Relaxed structures from a DFT study of a free-standing (01-12) film of 7 cation layers cut from α (corundum, R-3c) Al2O3; indexed on a 4.8 × 4.8 × 13.0 Å cell, bare

They can include metastable forms, forms that only their symmetry keeps from distorting, and reference structures, such as a clean host or a free molecule. Many lattices were held, and may come from another functional. Learned potentials proposed many of the starting structures, and made any amorphous part.

A film (14 Al and 21 O atoms), relaxed in r2SCAN+rVV10:
35
Lattice="4.7496 0 0 0 5.1177 0 0 0 25.7" pbc="T T F"
O 3.983 0.369 7.023
O 3.14 2.928 7.022
Al 4.616 2.035 7.428
Al 2.506 4.594 7.429
O 1.443 0.952 7.938
O 0.929 3.51 7.939
Al 2.359 2.392 8.704
Al 0.014 4.95 8.706
O 4.014 1.653 9.158
O 3.106 4.211 9.159
O 1.642 2.472 10.426
O 0.73 5.033 10.426
Al 0.002 1.701 10.82
Al 2.368 4.266 10.823
O 3.297 0.586 11.536
O 3.829 3.145 11.54
Al 2.376 2.034 12.213
Al 4.741 4.589 12.241
O 0.734 1.257 12.57
O 1.642 3.817 12.573
O 3.097 2.118 13.924
O 4.011 4.704 13.959
Al 4.745 1.372 14.259
Al 2.381 3.88 14.289
O 1.453 0.205 14.97
O 0.925 2.793 14.959
Al 2.352 1.609 15.667
Al 0.038 4.35 15.786
O 4.041 0.988 16.106
O 3.157 3.451 16.097
O 1.62 1.586 17.315
O 0.727 3.901 17.38
Al 4.71 2.139 17.466
Al 2.311 3.224 17.736
O 3.596 2.621 18.678

A film (14 Al and 21 O atoms), relaxed in r2SCAN+rVV10:
35
Lattice="4.7496 0 0 0 5.1177 0 0 0 25.5" pbc="T T F"
O 3.993 0.376 7.012
O 3.149 2.935 7.012
Al 4.626 2.042 7.418
Al 2.516 4.601 7.418
O 1.454 0.959 7.928
O 0.939 3.518 7.928
Al 2.369 2.399 8.695
Al 0.024 4.957 8.695
O 4.025 1.66 9.146
O 3.117 4.218 9.147
O 1.651 2.481 10.415
O 0.74 5.039 10.416
Al 0.012 1.708 10.81
Al 2.38 4.273 10.811
O 3.306 0.596 11.521
O 3.837 3.15 11.525
Al 2.388 2.042 12.207
Al 0.003 4.593 12.219
O 0.745 1.267 12.563
O 1.655 3.826 12.563
O 3.108 2.123 13.926
O 4.025 4.697 13.917
Al 0.003 1.34 14.259
Al 2.397 3.92 14.27
O 1.448 0.232 14.971
O 0.921 2.812 14.96
Al 2.362 1.662 15.646
Al 0.064 4.248 15.8
O 3.982 0.87 16.074
O 3.143 3.479 16.067
O 1.548 1.836 17.255
O 0.842 4.478 17.539
Al 0.015 1.19 17.674
Al 2.378 3.283 17.718
O 3.732 2.362 18.488
